Relaxed structures from a DFT study of the reaction Si-CH3 + H2 → Si-H + CH4 of one molecule with one Si-CH3 bond in organosilicate glass (SiCOH) with one methyl group to three Si (modelled as Si30C10O55H30)

They can include metastable forms, forms that only their symmetry keeps from distorting, and reference structures, such as a clean host or a free molecule. Many lattices were held, and may come from another functional. Learned potentials proposed many of the starting structures, and made any amorphous part.

A cell of the film after the reaction, with the volatile product taken out (9 C, 28 H, 55 O and 30 Si atoms), relaxed in r2SCAN+rVV10:
122
Lattice="11.9512 -0.0943 0.067 -0.0942 12.1278 0.0674 0.0664 0.0679 11.9111" pbc="T T T"
Si 2.818 2.441 0.14
O 2.626 5.923 0.125
Si 9.499 11.788 0.282
O 2.963 10.739 0.363
O 8.719 3.735 0.525
Si 8.37 5.328 0.552
C 7.897 10.947 0.581
O 3.513 1.146 0.812
O 9.763 6.164 0.772
H 8.041 9.899 0.862
O 1.807 3.085 1.209
O 0.365 6.89 1.285
O 11.516 4.338 1.418
H 7.317 11.442 1.364
O 10.546 11.59 1.526
Si 2.786 11.889 1.486
Si 11.04 5.85 1.709
O 1.192 12.113 1.71
H 6.269 5.118 1.772
C 7.204 5.666 1.929
Si 0.458 3.297 2.041
H 6.965 6.731 1.999
O 11.529 1.861 2.07
Si 11.779 0.282 2.252
H 7.636 5.347 2.885
H 4.663 11.218 2.931
H 5.186 1.373 3.027
H 4.237 2.864 2.997
H 9.709 8.66 3.029
C 3.579 11.321 3.039
O 10.584 5.991 3.255
H 3.174 10.33 3.276
H 8.643 11.067 3.341
H 5.959 2.916 3.395
H 11.438 8.547 3.385
C 5.039 2.333 3.523
O 0.863 3.695 3.548
H 10.618 10.095 3.524
C 10.502 9.027 3.689
O 11.7 -0.03 3.834
H 5.51 5.972 3.849
H 8.107 0.483 3.869
H 3.366 11.978 3.886
H 7.018 11.15 4.037
C 8.042 11.531 4.125
H 4.816 7.343 4.715
O 2.695 5.132 4.758
C 5.25 6.346 4.841
Si 1.245 4.438 4.928
Si 10.524 5.731 4.854
O 10.716 2.084 5.136
O 9.59 4.449 5.21
Si 11.355 0.596 5.281
Si 4.693 2.228 5.324
O 0.092 5.52 5.287
H 6.175 6.441 5.42
Si 10.135 8.654 5.449
O 9.893 7.034 5.582
O 3.245 1.55 5.684
Si 4.061 5.222 5.658
Si 8.692 11.158 5.812
O 4.691 3.745 5.912
O 8.252 2.305 6.006
Si 9.698 3.025 5.979
O 8.847 9.532 6
O 0.762 0.776 6.083
O 5.816 1.337 6.08
O 1.349 3.356 6.126
O 10.186 11.769 6.063
H 4.413 9.049 6.409
O 11.416 9.036 6.37
Si 1.882 1.87 6.494
Si 7.248 1.317 6.824
O 7.715 11.911 6.891
H 4.175 10.707 6.985
O 3.66 5.781 7.117
C 4.379 9.679 7.303
O 10.255 3.212 7.481
O 1.615 9.237 7.747
Si 0.002 9.199 7.812
H 5.369 9.661 7.767
O 2.118 1.803 8.093
O 1.236 6.019 8.139
H 5.799 6.966 8.078
H 7.566 6.898 8.236
O 7.113 1.864 8.325
Si 2.824 6.081 8.439
Si 3.074 9.11 8.455
O 11.397 10.414 8.639
O 11.425 7.816 8.714
C 6.627 7.009 8.789
O 3.243 7.56 8.948
Si 10.688 3.681 8.962
O 10.743 5.299 9.03
Si 11.947 6.363 9.166
O 0.225 3.254 9.256
H 6.63 8 9.255
Si 1.175 1.957 9.405
O 6.42 4.236 9.359
O 0.201 0.687 9.54
Si 6.406 2.622 9.57
O 3.177 5.024 9.612
H 5.038 2.119 9.712
O 3.093 9.985 9.822
O 9.616 3.119 10.013
Si 11.602 11.217 10.02
Si 6.511 5.707 10.071
O 0.529 6.527 10.624
O 2.108 2.072 10.707
O 10.216 11.247 10.835
O 7.283 2.273 10.893
O 0.765 10.609 10.885
O 7.825 5.81 11.021
Si 3.758 5.169 11.123
O 5.205 5.884 11.059
Si 2.215 9.969 11.178
Si 8.806 2.632 11.326
H 7.372 11.038 11.57
O 3.963 3.672 11.722
O 1.987 8.477 11.736
Si 1.415 6.99 11.894
O 9.487 1.329 11.954

A cell of the film after the gas was taken out (10 C, 30 H, 55 O and 30 Si atoms), relaxed in r2SCAN+rVV10:
125
Lattice="11.9512 -0.0943 0.067 -0.0942 12.1278 0.0674 0.0664 0.0679 11.9111" pbc="T T T"
O 2.649 5.833 0.123
Si 2.804 2.341 0.207
Si 9.577 11.706 0.301
O 3.028 10.601 0.421
O 8.816 3.566 0.614
Si 8.424 5.151 0.635
C 7.894 11.036 0.586
O 3.522 1.03 0.832
O 9.796 6.025 0.834
H 7.93 9.989 0.904
O 0.397 6.815 1.279
H 7.351 11.612 1.341
O 1.895 2.991 1.358
O 11.599 4.249 1.487
Si 2.798 11.773 1.514
O 10.546 11.501 1.607
Si 11.099 5.758 1.749
O 1.197 11.988 1.674
H 6.339 4.896 1.867
C 7.263 5.464 2.02
O 11.576 1.766 2.112
Si 0.509 3.197 2.129
H 7.001 6.524 2.088
Si 11.818 0.185 2.284
H 7.703 5.156 2.975
H 4.612 11.081 3.033
H 4.3 2.557 3.088
H 9.812 8.574 3.061
C 3.531 11.232 3.106
H 5.325 1.124 3.239
O 10.684 5.927 3.302
H 11.539 8.467 3.426
H 3.079 10.267 3.362
H 8.667 10.915 3.354
H 6.014 2.728 3.491
O 0.875 3.573 3.649
H 10.709 10.01 3.572
C 5.123 2.11 3.658
C 10.599 8.94 3.728
H 5.529 5.893 3.842
H 8.147 0.341 3.874
H 3.321 11.923 3.927
O 11.72 12.008 3.936
H 7.061 11.01 4.091
C 8.087 11.392 4.146
H 4.842 7.257 4.723
O 2.748 5.012 4.789
C 5.286 6.263 4.839
Si 10.603 5.647 4.895
Si 1.299 4.33 5.005
O 10.817 1.999 5.16
O 9.66 4.36 5.208
Si 11.441 0.507 5.309
O 0.157 5.425 5.361
H 6.22 6.365 5.401
Si 4.771 2.119 5.462
Si 10.23 8.563 5.486
O 9.976 6.946 5.63
Si 4.118 5.133 5.676
Si 8.768 11.052 5.828
O 3.33 1.454 5.864
O 8.333 2.182 5.938
O 4.768 3.669 5.949
Si 9.766 2.931 5.97
O 8.94 9.432 6.04
O 0.833 0.679 6.133
O 10.257 11.679 6.061
O 1.42 3.265 6.218
O 5.891 1.283 6.283
H 4.448 8.974 6.402
O 11.52 8.953 6.395
Si 1.928 1.774 6.603
Si 7.392 1.233 6.873
O 7.801 11.809 6.91
H 4.317 10.621 7.039
O 3.717 5.708 7.128
C 4.474 9.573 7.319
O 10.273 3.124 7.489
Si 0.091 9.151 7.842
O 1.704 9.204 7.803
H 5.474 9.484 7.753
O 1.293 5.97 8.137
H 5.887 6.698 8.101
O 2.081 1.694 8.211
H 7.651 6.571 8.264
O 7.455 1.823 8.361
Si 2.879 6.005 8.449
Si 3.171 9.03 8.486
O 11.458 10.37 8.643
C 6.716 6.735 8.811
O 11.513 7.783 8.761
H 5.03 0.593 8.942
O 10.773 5.272 8.947
Si 10.698 3.654 8.952
O 3.313 7.474 8.969
Si 0.044 6.395 9.09
H 6.756 7.741 9.242
H 4.149 2.072 9.306
O 0.225 3.226 9.284
Si 1.104 1.892 9.493
O 6.41 3.991 9.496
O 0.082 0.657 9.606
C 4.982 1.446 9.626
Si 6.564 2.37 9.614
O 3.21 4.93 9.612
O 3.239 9.89 9.863
O 9.632 3.161 10.038
Si 11.641 11.137 10.048
Si 6.55 5.484 10.141
H 4.769 1.053 10.623
O 0.544 6.394 10.629
O 1.981 1.997 10.835
O 0.906 10.606 10.833
O 10.296 11.02 10.927
O 7.432 2.068 10.962
Si 3.775 5.056 11.132
O 7.849 5.603 11.11
O 5.233 5.746 11.098
Si 2.301 9.884 11.18
Si 8.937 2.526 11.351
H 7.39 11.155 11.563
O 3.945 3.55 11.719
O 1.983 8.389 11.684
O 9.749 1.242 11.856
Si 1.436 6.896 11.881

A cell of the film with the gas or its products, at a minimum along the reaction's path (10 C, 32 H, 55 O and 30 Si atoms), relaxed in r2SCAN+rVV10:
127
Lattice="11.9512 -0.0943 0.067 -0.0942 12.1278 0.0674 0.0664 0.0679 11.9111" pbc="T T T"
O 2.609 5.836 0.126
Si 2.778 2.336 0.225
Si 9.562 11.703 0.322
O 3.011 10.605 0.429
O 8.826 3.562 0.641
C 7.879 11.035 0.61
Si 8.421 5.143 0.671
O 3.5 1.028 0.851
O 9.787 6.03 0.853
H 7.92 10.003 0.973
O 0.379 6.831 1.298
H 7.322 11.637 1.333
O 1.876 2.986 1.381
O 11.592 4.261 1.513
Si 2.777 11.77 1.528
O 10.527 11.505 1.631
O 1.175 11.99 1.688
Si 11.088 5.769 1.772
H 6.389 4.828 1.968
O 11.559 1.773 2.141
C 7.29 5.438 2.082
H 6.985 6.487 2.141
Si 0.494 3.203 2.156
H 4.316 5.125 2.201
Si 11.8 0.19 2.305
H 3.71 4.917 2.579
H 7.772 5.162 3.026
H 4.31 2.386 3.073
H 9.758 8.569 3.086
H 4.585 11.075 3.051
C 3.503 11.219 3.12
H 5.42 1.037 3.341
O 10.673 5.94 3.325
H 11.492 8.496 3.426
H 3.053 10.249 3.364
H 8.619 10.924 3.383
H 5.997 2.697 3.5
H 10.635 10.024 3.578
C 5.144 2.033 3.688
O 0.869 3.585 3.673
C 10.547 8.953 3.741
H 8.101 0.348 3.91
H 3.285 11.902 3.946
H 5.75 5.853 4.036
O 11.706 12.012 3.957
H 7.02 11.015 4.136
C 8.046 11.4 4.181
H 4.77 7.212 4.587
O 2.72 5.044 4.827
Si 10.581 5.656 4.917
C 5.284 6.302 4.913
Si 1.279 4.342 5.035
O 10.795 2.006 5.178
O 9.636 4.367 5.223
Si 11.421 0.514 5.328
O 0.13 5.427 5.392
Si 4.761 2.112 5.483
Si 10.203 8.574 5.503
H 6.078 6.583 5.613
Si 4.104 5.145 5.699
O 9.955 6.956 5.65
O 3.312 1.46 5.883
O 4.754 3.674 5.926
Si 8.745 11.061 5.856
O 8.31 2.191 5.964
Si 9.744 2.939 5.987
O 8.917 9.441 6.071
O 10.237 11.684 6.077
O 0.812 0.689 6.154
O 1.408 3.273 6.242
O 5.868 1.297 6.343
H 4.408 8.972 6.4
O 11.502 8.967 6.4
Si 1.912 1.78 6.623
Si 7.377 1.246 6.912
O 7.788 11.822 6.944
H 4.332 10.612 7.065
O 3.701 5.684 7.162
C 4.459 9.555 7.325
O 10.254 3.132 7.505
Si 0.07 9.159 7.848
O 1.684 9.213 7.813
H 5.458 9.428 7.751
O 2.064 1.695 8.232
O 1.266 5.966 8.156
H 5.838 6.729 8.178
H 7.601 6.528 8.275
O 7.453 1.838 8.398
Si 2.852 5.999 8.47
Si 3.151 9.028 8.495
O 11.434 10.374 8.655
O 11.49 7.787 8.76
C 6.694 6.729 8.857
H 5.077 0.524 9.033
Si 10.68 3.658 8.969
O 10.745 5.277 8.964
O 3.281 7.473 8.98
Si 0.016 6.402 9.102
H 4.15 2.001 9.282
O 0.21 3.233 9.297
H 6.793 7.729 9.291
Si 1.081 1.894 9.51
O 6.374 3.985 9.539
O 0.05 0.665 9.612
O 3.185 4.927 9.633
C 4.986 1.413 9.664
Si 6.55 2.367 9.652
O 3.226 9.89 9.871
O 9.619 3.159 10.057
Si 11.62 11.143 10.059
Si 6.521 5.477 10.186
O 0.503 6.411 10.644
H 4.749 1.069 10.673
O 0.896 10.622 10.833
O 1.951 1.987 10.857
O 10.284 11.015 10.95
O 7.421 2.075 11
O 5.202 5.744 11.139
Si 3.744 5.054 11.154
O 7.818 5.591 11.158
Si 2.285 9.891 11.184
Si 8.931 2.526 11.374
H 7.385 11.107 11.581
O 3.914 3.543 11.727
O 1.957 8.398 11.687
O 9.74 1.237 11.871
Si 1.405 6.907 11.89

A cell of the film with the gas or its products, at a minimum along the reaction's path (10 C, 32 H, 55 O and 30 Si atoms), relaxed in r2SCAN+rVV10:
127
Lattice="11.9512 -0.0943 0.067 -0.0942 12.1278 0.0674 0.0664 0.0679 11.9111" pbc="T T T"
O 2.542 5.722 0.112
Si 2.726 2.233 0.218
Si 9.517 11.604 0.317
O 2.947 10.511 0.426
C 7.843 10.919 0.62
O 8.707 3.453 0.666
Si 8.305 5.036 0.697
O 3.454 0.935 0.859
O 9.68 5.913 0.88
H 7.899 9.868 0.925
O 0.293 6.703 1.273
O 1.807 2.891 1.356
H 7.307 11.478 1.392
O 11.502 4.136 1.492
Si 2.75 11.669 1.54
O 10.513 11.384 1.598
Si 11.003 5.645 1.764
O 1.156 11.886 1.755
H 6.22 4.772 1.944
O 11.509 1.654 2.144
Si 0.426 3.095 2.137
C 7.14 5.349 2.083
H 6.866 6.407 2.138
Si 11.755 0.072 2.315
H 7.585 5.061 3.042
H 4.619 10.979 2.99
H 4.268 2.48 3.102
H 9.702 8.432 3.059
C 3.538 11.112 3.099
H 6.798 8.875 3.154
H 5.278 1.038 3.254
O 10.613 5.812 3.324
H 11.438 8.366 3.394
H 3.113 10.135 3.356
H 8.587 10.832 3.374
H 5.978 2.633 3.527
H 5.314 7.961 3.524
H 10.581 9.896 3.52
C 5.08 2.022 3.678
O 0.801 3.49 3.651
C 10.495 8.828 3.703
H 8.395 0.358 3.872
H 3.343 11.788 3.937
C 6.207 8.42 3.951
O 11.601 11.891 3.966
H 7.034 11.265 4.099
C 8.115 11.427 4.157
H 6.803 7.662 4.461
H 5.917 9.187 4.671
O 2.684 4.919 4.786
Si 10.538 5.556 4.92
Si 1.229 4.241 5.007
H 4.991 5.893 5.004
O 10.749 1.905 5.189
Si 11.371 0.411 5.341
O 9.604 4.27 5.263
O 0.099 5.342 5.375
Si 4.712 2.02 5.478
Si 10.153 8.481 5.471
O 9.91 6.864 5.639
Si 4.038 5.021 5.689
Si 8.721 10.987 5.848
O 3.269 1.36 5.872
O 8.263 2.095 5.968
Si 9.701 2.834 6.008
O 4.697 3.571 5.974
O 8.868 9.361 6.02
O 0.784 0.587 6.131
O 10.207 11.598 6.143
O 1.362 3.177 6.219
O 5.823 1.188 6.309
O 11.447 8.886 6.37
H 4.424 8.752 6.473
Si 1.868 1.686 6.609
Si 7.324 1.142 6.9
O 7.73 11.717 6.927
H 4.228 10.442 6.968
O 3.65 5.642 7.122
C 4.405 9.425 7.336
O 10.203 2.995 7.533
Si 0.013 9.049 7.821
O 1.627 9.09 7.794
H 5.393 9.399 7.806
O 1.216 5.852 8.133
H 5.846 6.563 8.105
O 2.013 1.616 8.218
H 7.603 6.416 8.302
O 7.385 1.729 8.388
Si 2.8 5.901 8.451
Si 3.084 8.919 8.499
O 11.421 7.665 8.707
O 11.388 10.253 8.653
C 6.661 6.6 8.832
H 5.023 0.403 9.027
Si 10.622 3.544 8.991
O 10.694 5.161 8.955
O 3.215 7.366 8.995
Si 11.913 6.198 9.14
H 6.708 7.612 9.248
H 4.089 1.875 9.276
O 0.152 3.124 9.328
Si 1.036 1.788 9.504
O 6.31 3.868 9.548
O 3.135 4.815 9.601
O 11.969 0.453 9.656
C 4.926 1.292 9.66
Si 6.488 2.249 9.65
O 3.135 9.789 9.87
Si 11.563 11.034 10.05
O 9.558 3.072 10.089
Si 6.458 5.368 10.175
O 0.453 6.327 10.613
H 4.687 0.945 10.667
O 1.915 1.863 10.847
O 0.812 10.508 10.861
O 10.209 10.938 10.917
O 7.363 1.946 10.992
Si 3.68 4.951 11.131
O 5.13 5.655 11.107
O 7.737 5.486 11.167
Si 2.211 9.786 11.197
Si 8.858 2.424 11.395
H 7.322 11.039 11.609
O 3.858 3.446 11.719
O 1.899 8.292 11.712
O 9.679 1.145 11.899
Si 1.338 6.799 11.88

A cell of the film after the reaction, with the volatile product taken out (9 C, 28 H, 55 O and 30 Si atoms), relaxed in r2SCAN+rVV10:
122
Lattice="11.9512 -0.0943 0.067 -0.0942 12.1278 0.0674 0.0664 0.0679 11.9111" pbc="T T T"
O 2.548 5.723 0.12
Si 2.725 2.234 0.211
Si 9.508 11.621 0.296
O 2.946 10.5 0.431
C 7.814 10.974 0.566
O 8.738 3.457 0.666
Si 8.32 5.036 0.718
O 3.447 0.929 0.847
O 9.686 5.926 0.905
H 7.838 9.933 0.905
O 0.3 6.725 1.264
H 7.266 11.569 1.303
O 1.807 2.886 1.352
O 11.521 4.157 1.495
Si 2.713 11.673 1.521
O 10.461 11.409 1.612
O 1.111 11.903 1.666
Si 11.02 5.664 1.773
H 6.226 4.778 1.954
O 11.492 1.673 2.132
Si 0.429 3.102 2.133
C 7.161 5.324 2.117
H 6.913 6.386 2.217
Si 11.736 0.09 2.289
H 4.253 2.391 3.096
H 7.598 4.984 3.062
H 9.694 8.437 3.087
H 4.5 10.948 3.058
C 3.423 11.126 3.121
H 5.289 0.969 3.277
O 10.65 5.828 3.338
H 11.433 8.389 3.41
H 2.945 10.173 3.379
H 8.563 10.82 3.391
H 5.963 2.583 3.509
O 0.81 3.481 3.65
H 10.558 9.906 3.555
C 5.076 1.96 3.678
C 10.486 8.836 3.73
H 8.029 0.233 3.93
H 3.224 11.825 3.937
O 11.644 11.902 3.939
H 6.968 10.885 4.154
C 7.989 11.284 4.196
O 2.696 4.904 4.79
Si 10.559 5.547 4.93
Si 1.242 4.222 5.01
H 5.015 5.857 4.984
O 10.76 1.897 5.177
O 9.615 4.262 5.246
Si 11.376 0.4 5.315
O 0.114 5.318 5.391
Si 4.716 1.982 5.48
Si 10.169 8.469 5.5
Si 4.058 4.995 5.681
O 9.941 6.851 5.664
O 3.274 1.321 5.881
Si 8.703 10.95 5.867
O 8.273 2.079 5.951
Si 9.709 2.824 5.992
O 4.7 3.538 5.962
O 0.774 0.565 6.132
O 8.884 9.331 6.079
O 10.195 11.577 6.075
O 1.379 3.15 6.213
O 5.837 1.163 6.311
H 4.424 8.874 6.419
O 11.477 8.881 6.375
Si 1.87 1.655 6.608
Si 7.339 1.139 6.902
H 4.271 10.531 7.027
O 7.758 11.717 6.964
O 3.691 5.624 7.116
C 4.431 9.488 7.325
O 10.206 2.991 7.518
Si 0.04 9.064 7.826
O 1.654 9.128 7.801
H 5.424 9.413 7.777
O 1.256 5.873 8.124
H 5.86 6.615 8.143
O 2.012 1.587 8.217
H 7.616 6.475 8.347
O 7.394 1.762 8.377
Si 2.84 5.916 8.439
Si 3.12 8.947 8.485
O 11.39 10.267 8.643
O 11.464 7.681 8.723
O 10.726 5.173 8.908
C 6.671 6.644 8.875
H 5.036 0.433 9.026
Si 10.637 3.558 8.966
O 3.265 7.388 8.954
Si 11.946 6.203 9.129
H 4.102 1.907 9.269
O 0.164 3.128 9.302
H 6.709 7.649 9.309
Si 1.034 1.786 9.498
O 6.325 3.901 9.546
Si 6.502 2.281 9.642
O 3.163 4.842 9.604
O 11.954 0.463 9.663
C 4.94 1.325 9.655
O 3.179 9.795 9.871
Si 11.569 11.037 10.045
O 9.574 3.114 10.077
Si 6.47 5.391 10.198
O 0.465 6.3 10.609
H 4.701 0.982 10.664
O 1.913 1.872 10.838
O 0.84 10.514 10.828
O 10.228 10.921 10.93
O 7.383 1.976 10.98
Si 3.692 4.958 11.14
O 5.143 5.66 11.136
O 7.747 5.496 11.194
Si 2.23 9.785 11.18
Si 8.882 2.446 11.377
H 7.326 11.079 11.534
O 3.859 3.447 11.716
O 1.906 8.286 11.673
O 9.708 1.157 11.847
Si 1.345 6.797 11.871

A cell of the film after the reaction, with the volatile product taken out (9 C, 28 H, 55 O and 30 Si atoms), relaxed in r2SCAN+rVV10:
122
Lattice="11.9512 -0.0943 0.067 -0.0942 12.1278 0.0674 0.0664 0.0679 11.9111" pbc="T T T"
O 2.645 5.76 0.167
Si 2.818 2.271 0.265
Si 9.595 11.648 0.367
O 3.037 10.54 0.48
O 8.814 3.493 0.723
C 7.911 10.989 0.676
Si 8.408 5.076 0.756
O 3.542 0.968 0.901
O 9.782 5.955 0.941
H 7.947 9.944 1
O 0.393 6.751 1.32
O 1.904 2.925 1.41
H 7.388 11.571 1.44
O 11.61 4.184 1.547
Si 2.82 11.708 1.579
O 10.573 11.432 1.664
Si 11.108 5.691 1.821
O 1.22 11.93 1.751
H 6.298 4.875 1.978
C 7.247 5.396 2.146
O 11.591 1.7 2.181
Si 0.522 3.132 2.188
H 7.027 6.465 2.239
Si 11.836 0.119 2.351
H 7.667 5.049 3.096
H 9.803 8.483 3.125
H 4.641 11.012 3.09
H 4.348 2.499 3.171
C 3.559 11.16 3.165
H 5.348 1.048 3.317
O 10.727 5.854 3.384
H 3.11 10.192 3.417
H 8.688 10.866 3.435
H 11.536 8.409 3.469
H 6.062 2.64 3.587
H 10.683 9.939 3.609
C 5.16 2.034 3.742
O 0.895 3.508 3.707
C 10.592 8.869 3.778
H 8.161 0.285 3.964
H 3.348 11.846 3.989
O 11.727 11.939 4.002
H 7.079 10.95 4.166
C 8.104 11.335 4.228
O 2.776 4.936 4.843
Si 10.638 5.58 4.977
H 5.096 5.884 5.032
Si 1.323 4.255 5.065
O 10.842 1.934 5.239
O 9.694 4.296 5.3
Si 11.459 0.438 5.378
O 0.192 5.351 5.44
Si 4.796 2.029 5.543
Si 10.253 8.503 5.545
Si 4.136 5.034 5.738
O 10.02 6.885 5.707
O 3.356 1.36 5.933
Si 8.789 10.987 5.906
O 8.354 2.115 6.008
O 4.776 3.579 6.042
Si 9.789 2.862 6.051
O 8.964 9.367 6.111
O 10.277 11.615 6.137
O 0.857 0.602 6.195
O 1.461 3.187 6.272
O 5.916 1.205 6.372
O 11.551 8.914 6.434
H 4.51 8.91 6.48
Si 1.953 1.692 6.666
Si 7.421 1.169 6.954
O 7.83 11.745 6.996
H 4.337 10.568 7.079
O 3.767 5.684 7.163
C 4.506 9.528 7.383
O 10.283 3.031 7.578
H 5.497 9.466 7.84
Si 0.116 9.096 7.884
O 1.729 9.159 7.851
O 1.333 5.906 8.178
H 5.958 6.604 8.159
O 2.1 1.621 8.275
O 7.486 1.774 8.435
H 7.714 6.498 8.385
Si 2.919 5.957 8.492
Si 3.194 8.985 8.54
O 11.47 10.299 8.704
O 11.541 7.713 8.782
C 6.76 6.656 8.9
Si 10.72 3.587 9.028
O 10.807 5.204 8.979
O 3.339 7.427 9.016
H 5.137 0.438 9.093
Si 0.076 6.331 9.121
H 4.191 1.908 9.315
H 6.774 7.666 9.323
O 0.249 3.159 9.356
Si 1.121 1.818 9.556
O 6.412 3.918 9.59
O 3.25 4.878 9.649
O 0.091 0.589 9.658
C 5.031 1.336 9.712
Si 6.589 2.3 9.696
O 3.246 9.837 9.923
O 9.664 3.131 10.141
Si 11.647 11.07 10.107
Si 6.562 5.413 10.232
H 4.789 1.002 10.723
O 0.557 6.338 10.665
O 2 1.907 10.897
O 0.91 10.543 10.899
O 7.466 2.002 11.038
O 10.299 10.963 10.984
Si 3.784 4.993 11.184
O 7.842 5.523 11.225
O 5.237 5.69 11.173
Si 2.308 9.823 11.239
Si 8.962 2.473 11.441
O 1.995 8.324 11.737
H 7.386 11.106 11.668
O 3.949 3.482 11.761
O 9.779 1.186 11.93
Si 1.438 6.832 11.927

A cell of the film after the gas was taken out (10 C, 30 H, 55 O and 30 Si atoms), relaxed in r2SCAN+rVV10:
125
Lattice="11.9512 -0.0943 0.067 -0.0942 12.1278 0.0674 0.0664 0.0679 11.9111" pbc="T T T"
Si 2.787 2.338 0.23
O 2.632 5.836 0.162
Si 9.559 11.701 0.335
O 3.009 10.602 0.449
O 8.779 3.57 0.648
C 7.884 11.009 0.619
Si 8.393 5.156 0.653
O 3.506 1.03 0.863
O 9.77 6.026 0.853
H 7.937 9.963 0.938
O 0.37 6.816 1.306
O 1.864 2.987 1.37
H 7.338 11.577 1.377
O 11.572 4.249 1.499
Si 2.777 11.774 1.541
O 10.531 11.495 1.637
O 1.176 12 1.694
Si 11.071 5.757 1.769
H 6.276 4.978 1.851
C 7.224 5.499 2.024
O 11.549 1.768 2.141
Si 0.482 3.199 2.146
H 7.011 6.571 2.1
Si 11.799 0.187 2.311
H 7.636 5.162 2.981
H 4.34 2.581 3.096
H 9.797 8.574 3.088
H 4.568 11.044 3.074
C 3.491 11.226 3.139
H 5.288 1.096 3.251
O 10.654 5.921 3.323
H 3.01 10.276 3.398
H 8.677 10.927 3.383
H 6.056 2.663 3.512
H 11.524 8.462 3.452
H 10.699 10.007 3.596
C 5.134 2.09 3.67
O 0.853 3.581 3.663
C 10.586 8.938 3.755
H 8.156 0.352 3.901
H 5.533 5.955 3.892
H 3.295 11.927 3.955
O 11.707 12.011 3.963
H 7.064 11.023 4.105
C 8.091 11.403 4.171
O 2.737 5.012 4.795
H 4.802 7.29 4.786
Si 10.588 5.648 4.918
C 5.26 6.301 4.891
Si 1.285 4.337 5.017
O 10.804 1.998 5.196
O 9.65 4.36 5.242
Si 11.432 0.508 5.338
O 0.147 5.435 5.375
Si 4.768 2.121 5.471
H 6.181 6.406 5.475
Si 10.215 8.563 5.513
Si 4.102 5.135 5.692
O 9.959 6.947 5.653
O 3.32 1.471 5.874
O 4.776 3.677 5.935
Si 8.761 11.056 5.855
O 8.319 2.186 5.965
Si 9.752 2.932 6.003
O 8.926 9.435 6.064
O 10.253 11.677 6.094
O 0.829 0.683 6.155
O 1.405 3.273 6.231
O 5.877 1.284 6.308
O 11.503 8.948 6.426
H 4.459 8.965 6.442
Si 1.92 1.785 6.617
Si 7.378 1.236 6.899
O 7.791 11.812 6.935
H 4.268 10.619 7.046
O 3.683 5.666 7.156
C 4.453 9.581 7.347
O 10.253 3.121 7.525
O 1.683 9.2 7.838
H 5.449 9.531 7.797
Si 0.07 9.146 7.873
H 5.858 6.661 8.107
O 2.076 1.708 8.226
O 1.267 5.967 8.167
H 7.622 6.535 8.27
O 7.439 1.826 8.386
Si 2.854 5.993 8.475
Si 3.154 9.024 8.512
O 11.437 10.366 8.672
C 6.687 6.708 8.816
O 11.489 7.779 8.793
H 5.073 0.51 9.029
Si 10.682 3.649 8.988
O 10.75 5.268 8.986
O 3.302 7.465 8.978
Si 0.022 6.392 9.123
H 6.729 7.719 9.233
H 4.14 1.981 9.285
O 0.216 3.228 9.309
Si 1.099 1.895 9.51
O 6.366 3.973 9.531
O 0.077 0.658 9.616
Si 6.542 2.355 9.645
O 3.179 4.93 9.65
C 4.981 1.398 9.663
O 3.226 9.877 9.894
O 9.626 3.149 10.081
Si 11.628 11.142 10.071
Si 6.521 5.472 10.16
H 4.75 1.05 10.672
O 0.528 6.39 10.659
O 1.98 1.99 10.85
O 0.893 10.611 10.856
O 7.416 2.061 10.99
O 10.284 11.035 10.952
O 7.828 5.593 11.118
O 5.211 5.749 11.123
Si 3.753 5.058 11.166
Si 2.284 9.882 11.207
Si 8.915 2.524 11.389
H 7.375 11.118 11.6
O 1.96 8.389 11.714
O 3.927 3.552 11.751
O 9.716 1.24 11.911
Si 1.415 6.895 11.913
